Relaxed crystal structures

Nd3NbO7 (Cmcm), relaxed in HSE06:
{"group": "Cmcm", "cell": {"a": 10.927, "b": 7.495, "c": 7.665}, "sites": [["Nd", "4a", 0, 0, 0], ["Nd", "8g", 0.226, 0.2954, 0.25], ["Nb", "4b", 0, 0.5, 0], ["O", "4c", 0, 0.4317, 0.25], ["O", "8g", 0.1312, 0.0222, 0.25], ["O", "16h", 0.1257, 0.3138, 0.5338]]}

YNbO4 (C2/c), relaxed in HSE06:
{"group": "I2/a", "cell": {"a": 5.07, "b": 10.974, "c": 5.289, "beta": 94.34}, "sites": [["Y", "4e", 0.25, 0.6289, 0], ["Nb", "4e", 0.25, 0.1064, 0], ["O", "8f", 0.0433, 0.0326, 0.2459], ["O", "8f", 0.498, 0.209, 0.1585]]}

LaNbO4 (I41/a), relaxed in HSE06:
{"group": "I4_1/a", "origin": 2, "cell": {"a": 5.394, "c": 11.633}, "sites": [["La", "4a", 0, 0.25, 0.125], ["Nb", "4b", 0, 0.25, 0.625], ["O", "16f", 0.1583, 0.0059, 0.71]]}

Ba3Nb2O8 (R-3m), relaxed in HSE06:
{"group": "R-3m", "cell": {"a": 6.097, "c": 21.195}, "sites": [["Ba", "3a", 0, 0, 0], ["Ba", "6c", 0, 0, 0.1986], ["Nb", "6c", 0, 0, 0.4054], ["O", "6c", 0, 0, 0.3194], ["O", "18h", 0.1649, 0.8351, 0.566]]}

AcNbO4 (I41/a), relaxed in HSE06:
{"group": "I4_1/a", "origin": 2, "cell": {"a": 5.504, "c": 12.068}, "sites": [["Ac", "4a", 0, 0.25, 0.125], ["Nb", "4b", 0, 0.25, 0.625], ["O", "16f", 0.1478, 0.0074, 0.7073]]}

Sr3Nb2O8 (R-3m), relaxed in HSE06:
{"group": "R-3m", "cell": {"a": 5.965, "c": 19.962}, "sites": [["Sr", "3a", 0, 0, 0], ["Sr", "6c", 0, 0, 0.1935], ["Nb", "6c", 0, 0, 0.4036], ["O", "6c", 0, 0, 0.3128], ["O", "18h", 0.1689, 0.8311, 0.5665]]}

Ba3Nb2O8 (C2/c), relaxed in HSE06:
{"group": "C2/c", "cell": {"a": 10.678, "b": 6.055, "c": 14.533, "beta": 104.58}, "sites": [["Ba", "4e", 0, 0.2115, 0.25], ["Ba", "8f", 0.1006, 0.7474, 0.0496], ["Nb", "8f", 0.2973, 0.2505, 0.1415], ["O", "8f", 0.3507, 0.3085, 0.2686], ["O", "8f", 0.3762, 0.4676, 0.0873], ["O", "8f", 0.347, -0.0247, 0.1086], ["O", "8f", 0.12, 0.2907, 0.1017]]}

Li3NbO4 (I-43m), relaxed in HSE06:
{"group": "I-43m", "cell": {"a": 8.387}, "sites": [["Li", "24g", 0.3788, 0.3788, 0.1057], ["Nb", "8c", 0.1403, 0.1403, 0.1403], ["O", "8c", 0.8874, 0.8874, 0.8874], ["O", "24g", 0.1227, 0.1227, 0.3613]]}

Li3NbO4 (Pmn21), relaxed in HSE06:
{"group": "Pmn2_1", "cell": {"a": 6.495, "b": 5.596, "c": 4.944}, "sites": [["Li", "4b", 0.2463, 0.3392, 0.99], ["Li", "2a", 0.5, 0.8155, 0.9911], ["Nb", "2a", 0, 0.8359, -0.0037], ["O", "4b", 0.2341, 0.6766, 0.8867], ["O", "2a", 0, 0.151, 0.8874], ["O", "2a", 0.5, 0.1667, 0.8692]]}

Li3NbO4 (P-43m), relaxed in HSE06:
{"group": "P-43m", "cell": {"a": 4.495}, "sites": [["Li", "3c", 0, 0.5, 0.5], ["Nb", "1a", 0, 0, 0], ["O", "4e", 0.2368, 0.2368, 0.2368]]}

Li3NbO4 (I-42m), relaxed in HSE06:
{"group": "I-42m", "cell": {"a": 4.515, "c": 8.924}, "sites": [["Nb", "2a", 0, 0, 0], ["Li", "2b", 0, 0, 0.5], ["Li", "4d", 0, 0.5, 0.25], ["O", "8i", 0.2358, 0.2358, 0.1191]]}

Li3NbO4 (Pnma), relaxed in HSE06:
{"group": "Pnma", "cell": {"a": 11.019, "b": 6.462, "c": 5.229}, "sites": [["Li", "8d", 0.1687, 0.5069, 0.3224], ["Li", "4c", 0.4157, 0.75, 0.1779], ["Nb", "4c", 0.4161, 0.25, 0.3213], ["O", "8d", 0.3359, 0.0184, 0.2066], ["O", "4c", 0.0728, 0.25, 0.297], ["O", "4c", 0.0824, 0.75, 0.1762]]}
